Relaxed structures: amorphous Zn51W20Si19Sn10 oxide

A learned potential made each cell by melting and quenching, and DFT then relaxed it at 0 K.

A cell of the glass, with its volume free (O62Si7Sn4W7Zn19), relaxed in r2SCAN+rVV10:
99
Lattice="10.9005 0 0 0 10.9005 0 0 0 10.9005" pbc="T T T"
O 3.564 10.3 0.029
O 10.575 1.998 0.285
O 4.06 5.243 0.579
O 1.864 7.32 0.605
Zn 0.188 3.909 0.813
Si 7.97 4.714 0.793
O 10.289 6.657 0.858
Zn 2.929 3.707 0.987
Si 8.865 7.405 1.02
Zn 7.091 0.002 1.066
O 6.621 3.932 1.263
O 7.759 6.239 1.311
Zn 3.794 7.001 1.254
Zn 8.965 1.997 1.449
O 9.215 3.945 1.498
Si 0.803 6.612 1.683
Zn 4.473 9.837 1.707
O 1.783 2.304 1.906
O 1.246 5.107 1.987
O 6.335 9.463 1.987
O 7.17 1.629 2.288
O 8.816 8.394 2.285
O 4.346 3.197 2.498
O 3.638 8.339 2.559
O 3.911 0.493 2.806
W 6.052 3.045 2.846
O 0.6 7.502 3.03
W 2.275 1.124 3.125
O 10.133 1.484 3.052
O 1.25 10.565 3.096
Zn 1.926 8.802 3.434
Sn 7.225 8.486 3.517
O 6.644 4.352 3.943
O 5.742 6.905 3.904
O 7.999 0.083 4.354
O 5.679 2.008 4.501
Zn 10.355 7.738 4.526
Zn 4.375 8.254 4.464
W 9.369 1.222 4.61
O 2.217 1.89 4.769
O 5.885 9.382 4.771
O 8.593 8.415 4.943
O 8.702 2.77 5.114
O 2.667 8.267 5.134
O 4.216 4.52 5.27
Zn 8.546 4.591 5.304
Sn 6.181 0.309 5.396
W 5.662 5.692 5.422
O 10.046 5.933 5.547
Zn 3.984 2.504 5.614
O 7.466 6.096 5.559
O 10.537 0.65 5.855
O 4.302 0.48 6.068
O 0.167 8.622 6.135
O 4.961 6.837 6.561
Zn 8.426 7.36 6.575
Zn 1.324 1.653 6.743
O 1.649 5.986 6.663
O 0.316 3.472 6.835
O 6.212 4.459 6.932
O 7.233 0.475 7.003
Zn 3.195 4.787 7.029
W 0.021 5.2 7.033
Sn 1.955 8.364 6.953
Zn 10.01 9.92 7.048
O 2.018 10.602 7.141
O 2.919 2.86 7.281
Si 3.626 10.656 7.355
O 8.813 4.666 7.454
O 3.993 9.08 7.492
O 9.103 8.447 7.973
O 7.129 6.888 8.442
Zn 5.285 8.003 8.435
O 9.42 0.25 8.49
W 7.301 4.352 8.473
O 4.177 0.571 8.617
O 7.349 2.589 8.707
O 10.784 5.784 8.695
O 0.872 1.495 8.85
O 3.374 5.429 8.84
O 1.764 7.946 8.857
Sn 7.348 0.505 8.981
O 6.824 9.408 9.014
Si 7.927 8.181 9.056
Zn 2.405 2.931 9.173
O 5.771 4.748 9.5
Zn 1.608 6.08 9.692
W 10.57 0.714 9.921
Si 4.522 5.66 9.968
O 8.258 4.741 10.093
Si 4.246 0.736 10.23
O 4.764 7.264 10.161
O 1.543 4.173 10.364
Zn 2.102 9.04 10.394
O 5.881 0.69 10.492
O 8.521 8.154 10.546
O 3.564 2.142 10.584
O 0.478 10.185 10.559
O 8.519 0.612 10.739

A cell of the glass, with its volume free (O63Si7Sn3W8Zn19), relaxed in r2SCAN+rVV10:
100
Lattice="11.1084 0 0 0 11.1084 0 0 0 11.1084" pbc="T T T"
Si 3.675 10.699 0.023
Si 7.377 0.785 0.122
O 8.533 1.947 0.141
O 6.909 8.1 0.186
Si 8.183 9.077 0.338
O 6.128 4.342 0.39
W 1.742 2.147 0.498
O 0.055 1.552 0.614
Zn 8.066 3.999 0.611
O 6.095 1.641 0.653
O 3.82 2.444 0.688
O 1.811 7.318 0.73
O 1.503 3.863 0.928
O 7.765 10.539 0.957
Zn 0.057 5.115 1.105
W 0.138 8.133 1.286
O 9.366 8.426 1.271
O 4.422 10.833 1.459
O 9.627 4.104 1.729
Zn 9.814 2.066 1.811
O 2.276 1.339 2.237
Sn 4.642 1.504 2.327
O 0.652 9.452 2.295
O 11.041 6.703 2.438
O 8.631 1.499 3.081
O 0.367 2.754 3.385
O 3.516 3.08 3.373
O 6.06 2.216 3.489
O 3.381 9.057 3.614
Zn 9.944 4.114 3.702
W 1.819 1.951 3.994
Si 7.617 2.339 3.968
O 5.363 5.136 3.966
Zn 1.518 9.66 4
O 7.995 3.948 4.053
O 3.884 0.677 4.22
O 6.161 9.985 4.305
W 4.405 10.068 4.637
O 1.243 0.402 4.66
Zn 10.848 7.128 4.654
W 4.08 4.234 4.771
Zn 6.912 5.195 5.133
O 10.764 5.284 5.052
O 2.965 5.56 5.194
O 0.77 8.515 5.259
O 2.189 3.037 5.439
O 7.724 1.703 5.495
O 10.089 2.916 5.636
Zn 7.128 11.028 5.662
O 6.541 7.056 5.83
O 9.236 7.483 5.937
Zn 1.303 4.83 5.955
O 4.885 3.57 6.211
O 10.018 10.948 6.203
O 4.089 9.552 6.29
Zn 9.458 4.684 6.478
Zn 0.371 9.633 6.747
W 10.057 1.537 6.776
O 7.565 4.376 6.794
W 7.76 7.858 6.832
O 5.756 0.726 6.959
Zn 6.551 2.551 6.975
O 7.441 9.634 6.993
O 0.529 1.834 7.585
O 1.737 5.111 7.831
O 1.887 10.188 7.822
O 8.821 1.902 8.013
O 10.126 5.557 8.06
Zn 3.265 8.975 8.076
O 10.687 8.531 8.228
Zn 6.979 4.839 8.548
Zn 3.485 5.539 8.535
O 5.363 5.925 8.527
O 7.644 7.177 8.502
Zn 1.097 3.501 8.601
Sn 5.815 10.781 8.564
Zn 0.557 6.828 8.651
O 5.211 8.878 8.672
Zn 1.526 0.401 9.076
O 6.125 2.879 9.077
O 2.487 7.344 9.174
O 10.623 11.088 9.277
Si 10.367 9.5 9.49
Si 9.879 5.01 9.576
O 7.262 0.281 9.7
O 10.561 3.53 9.695
Zn 9.802 1.697 9.804
O 1.963 2.255 9.776
Sn 5.882 7.347 9.812
O 4.433 0.307 9.854
O 3.848 4.143 9.889
O 8.309 4.895 9.985
O 8.846 9.251 9.979
O 10.752 6.054 10.508
W 5.146 3.183 10.58
O 0.219 8.971 10.706
Si 2.983 7.614 10.756
O 3.449 9.152 10.772
O 4.337 6.773 10.961
O 2.188 0.209 11.08

A cell of the glass, with its volume free (O65Si7Sn4W8Zn19), relaxed in r2SCAN+rVV10:
103
Lattice="11.1701 0 0 0 11.1701 0 0 0 11.1701" pbc="T T T"
O 8.22 9.578 0.045
O 11.148 10.245 0.017
O 7.429 3.759 0.094
O 11.037 2.466 0.173
O 3.21 0.66 0.515
Zn 3.416 8.07 0.534
O 6.377 0.201 0.726
Sn 10.321 0.719 0.731
Zn 10.714 4.196 1.136
O 1.427 8.026 1.126
O 9.816 7.274 1.188
O 6.91 6.426 1.302
Si 7.642 10.45 1.275
W 7.459 4.739 1.584
O 2.709 3.041 1.663
O 8.717 0.416 1.82
W 2.511 1.275 2.036
O 0.804 0.784 2.068
O 9.142 4.587 2.152
W 11.102 8.044 2.177
O 4.275 8.731 2.155
Zn 6.161 7.845 2.445
O 7.198 9.513 2.514
O 0.725 4.617 2.634
O 6.413 3.983 2.792
O 10.541 9.661 2.773
O 3.51 0.033 3.039
O 3.519 5.221 3.051
Si 3.87 9.638 3.442
W 2.181 4.155 3.459
O 0.183 7.093 3.588
O 2.259 2.271 3.837
Zn 5.266 5.002 4.017
O 5.926 6.759 4.028
O 6.114 1.107 4.076
Zn 6.975 10.451 4.218
O 2.588 9.163 4.32
O 5.127 9.554 4.471
Zn 10.254 10.227 4.55
O 8.765 0.348 4.812
O 4.749 3.464 5.09
O 1.858 4.611 5.233
Zn 1.857 1.167 5.308
O 7.433 8.696 5.298
O 0.804 10.764 5.272
O 3.867 0.968 5.565
W 5.428 1.763 5.565
O 10.239 2.857 5.562
O 3.639 6.943 5.562
Sn 5.518 7.86 5.625
Si 1.841 9.571 5.715
W 8.838 1.815 5.907
O 7.322 2.754 5.861
O 9.948 9.163 6.157
O 1.217 8.157 6.271
Si 8.469 8.633 6.533
O 6.291 0.361 6.619
Zn 3.374 3.434 6.562
Zn 0.457 3.783 6.709
O 1.817 2.309 6.839
W 2.424 6.449 6.836
O 6.35 6.521 6.916
O 2.633 10.236 6.961
O 0.591 6.01 7.269
O 8.889 7.256 7.302
O 5.161 9.108 7.257
O 9.066 1.226 7.549
O 4.907 2.61 7.582
O 3.175 5.001 7.617
O 7.741 9.636 7.611
Si 6.224 10.268 7.625
Sn 10.862 7.921 7.753
Zn 2.026 0.715 7.931
O 3.003 7.418 8.148
O 8.479 4.824 8.548
W 7.148 6.025 8.499
O 11.137 3.47 8.564
Zn 3.261 9.283 8.573
O 9.959 9.538 8.938
O 0.471 0.481 9.028
O 3.649 0.751 8.996
O 1.206 9.025 9.025
Zn 10.192 1.909 9.054
Si 4.325 2.264 9.053
Zn 10.32 5.105 9.232
O 6.253 10.746 9.17
O 5.766 5.196 9.257
Zn 8.3 10.495 9.45
O 3.213 3.318 9.638
O 10.59 7.031 9.572
Si 0.172 10.146 9.577
Zn 3.88 5.234 9.655
O 7.503 7.31 9.664
Zn 1.331 3.377 10.112
O 5.428 1.964 10.219
O 8.92 1.051 10.29
O 3.992 9.38 10.353
Zn 1.149 6.748 10.65
Sn 4.833 11.131 10.591
O 3.041 6.484 10.726
Zn 9.097 7.905 10.655
Zn 7.252 1.9 10.837
O 0.424 4.956 10.811

A cell of the glass, with its volume free (O62Si7Sn4W7Zn19), relaxed in r2SCAN+rVV10:
99
Lattice="10.8652 0 0 0 10.8652 0 0 0 10.8652" pbc="T T T"
Zn 6.256 3.786 0.199
O 4.876 7.681 0.21
Zn 4.025 5.96 0.572
O 7.148 9.639 0.626
Si 2.387 10.427 0.697
O 5.537 1.931 0.801
W 9.21 2.365 0.808
Zn 5.263 9.382 1.025
O 9.632 9.215 1.415
O 3.814 10.595 1.443
O 5.912 5.223 1.512
O 9.112 3.912 1.688
O 1.088 10.519 1.653
O 8.295 1.126 1.761
O 8.223 6.939 1.8
O 10.812 2.061 2.181
O 3.113 6.113 2.292
O 0.268 6.02 2.378
Zn 10.015 7.553 2.385
W 6.723 6.434 2.548
W 5.626 1.935 2.641
Si 0.625 0.724 2.773
Zn 8.772 10.431 2.783
O 6.924 3.075 2.914
O 5.566 7.813 2.912
O 4.091 2.767 3.067
Zn 10.425 4 3.112
Si 1.722 5.765 3.056
O 5.897 0.306 3.321
O 1.535 4.153 3.427
O 2.026 1.025 3.555
O 10.409 0.018 3.754
Zn 3.794 7.311 3.91
O 7.907 9.201 3.917
O 7.153 5.683 4.086
Zn 5.92 9.462 4.256
O 1.919 6.702 4.393
Sn 2.629 2.752 4.455
O 9.865 7.527 4.564
O 4.01 9.131 4.745
O 9.342 3.677 4.828
Zn 7.368 3.814 4.781
Zn 2.814 10.596 4.847
O 5.985 2.599 5.225
O 0.806 2.359 5.375
W 8.544 8.368 5.531
Zn 10.5 0.298 5.646
O 3.254 4.157 5.642
O 3.464 1.37 5.735
O 6.662 8.234 5.7
O 4.536 6.52 5.784
Zn 0.583 6.729 5.755
O 1.284 10.206 5.988
W 10.411 3.203 6.327
O 9.109 9.865 6.328
O 0.178 4.881 6.385
O 9.251 1.659 6.504
Si 3.664 5.386 6.528
Zn 4.237 8.487 6.528
Sn 5.125 1.762 6.75
O 6.982 4.92 6.757
O 6.087 0.035 6.901
Zn 6.354 6.777 6.983
O 8.503 7.223 7.025
O 2.372 6.152 7.218
O 0.397 8.037 7.203
Zn 7.987 0.524 7.345
Si 1.255 9.406 7.397
O 4.487 4.756 7.832
O 2.805 9.047 7.805
O 0.434 2.479 7.993
O 9.234 3.986 8.019
O 6.682 2.447 8.081
O 5.289 8.02 8.121
W 7.447 4.07 8.252
Zn 9.905 7.313 8.399
Zn 6.22 9.732 8.514
O 0.464 10.309 8.486
O 4.085 2.258 8.588
Si 1.89 5.851 8.755
Si 3.812 3.822 9.013
O 2.219 4.238 9.009
O 7.972 10.395 9.033
O 0.305 5.945 9.059
Zn 10.825 4.082 9.247
Sn 0.552 1.124 9.485
O 6.947 5.105 9.583
Sn 3.776 8.437 9.577
O 2.855 6.625 9.756
O 4.828 10.204 9.754
O 9.111 8.138 9.906
Zn 4.333 1.104 10.292
O 7.974 2.84 10.417
O 2.269 0.907 10.525
O 4.388 4.178 10.465
O 9.818 0.474 10.614
O 10.772 2.761 10.567
O 2.234 9.108 10.672
W 8.728 9.687 10.678

A cell of the glass, with its volume free (O63Si7Sn3W8Zn19), relaxed in r2SCAN+rVV10:
100
Lattice="10.8821 0 0 0 10.8821 0 0 0 10.8821" pbc="T T T"
O 4.81 1.751 0.208
O 9.713 6.353 0.193
Zn 5.448 9.092 0.219
O 1.792 1.626 0.338
O 9.156 2.274 0.28
O 9.051 9.182 0.281
W 2.533 7.775 0.389
Zn 5.457 3.629 0.521
O 1.405 5.94 0.733
Zn 10.87 1.344 0.834
O 3.387 4.092 0.768
O 6.554 10.557 0.905
Si 5.62 0.919 1.388
O 1.062 8.23 1.453
Zn 3.17 1.855 1.602
W 10.633 6.748 1.664
O 3.627 7.202 1.657
O 6.523 8.108 1.657
O 6.604 2.105 1.93
Sn 8.09 9.505 1.93
O 5.575 4.826 2.065
O 4.375 0.33 2.264
O 10.485 2.31 2.517
Sn 8.472 2.36 2.582
Zn 3.72 4.795 2.637
O 9.489 7.884 2.582
O 8.766 0.306 2.727
O 8.14 4.328 2.704
O 10.745 5.473 2.817
O 3.451 2.904 3.183
Si 6.701 4.888 3.206
Si 6.315 7.951 3.289
O 6.715 6.447 3.742
Zn 3.43 7.565 3.733
O 7.521 8.933 3.837
O 0.247 10.085 3.807
O 4.979 8.613 3.864
O 2.956 5.837 3.973
Zn 0.452 2.515 4.126
Zn 4.224 10.547 4.139
O 5.647 1.098 4.49
O 6.21 3.995 4.466
Zn 9.019 7.676 4.505
Zn 9.417 0.114 4.589
O 2.567 9.089 4.579
O 8.093 2.067 4.702
Si 3.114 2.641 4.74
O 2.727 1.056 4.878
O 0.499 7.276 5.01
O 1.744 3.503 5.082
W 0.837 9.059 5.127
Zn 1.575 5.53 5.199
W 6.384 2.369 5.428
O 10.666 1.341 5.562
O 9.571 9.263 5.605
O 8.767 6.181 5.669
O 4.297 3.045 5.794
O 4.442 10.434 6.303
O 10.065 3.783 6.355
Zn 2.53 0.338 6.619
O 7.385 4.069 6.782
O 1.117 9.743 6.81
Si 10.414 2.233 6.873
W 8.819 5.07 7.049
O 6.668 8.766 7.014
O 6.311 1.671 7.071
O 2.251 5.448 7.089
Zn 8.527 9.037 7.136
Zn 3.832 4.251 7.237
W 5.107 9.446 7.619
O 9.256 1.568 7.773
O 0.858 2.523 7.803
O 5.053 5.703 7.769
O 3.769 8.288 7.797
O 10.351 5.974 7.937
Zn 0.768 4.572 8.02
Zn 2.492 6.958 8.214
O 7.845 6.294 8.307
O 2.503 0.337 8.528
O 3.857 2.908 8.666
O 9.582 8.981 8.703
Zn 5.293 1.623 8.845
O 9.1 3.848 8.85
Zn 1.209 9.841 8.932
W 6.169 6.258 9.014
O 5.329 10.55 9.006
Sn 2.187 2.111 9.348
Zn 10.257 7.22 9.382
W 8.496 2.245 9.459
O 1.318 7.968 9.536
O 8.212 0.3 9.57
O 6.801 2.648 9.634
O 5.82 7.941 9.555
O 1.556 4.079 9.746
Si 9.374 10.106 9.887
O 10.793 0 10.112
O 3.221 6.274 10.054
O 6.155 5.13 10.336
Si 2.413 4.984 10.769
O 3.474 9.219 10.836
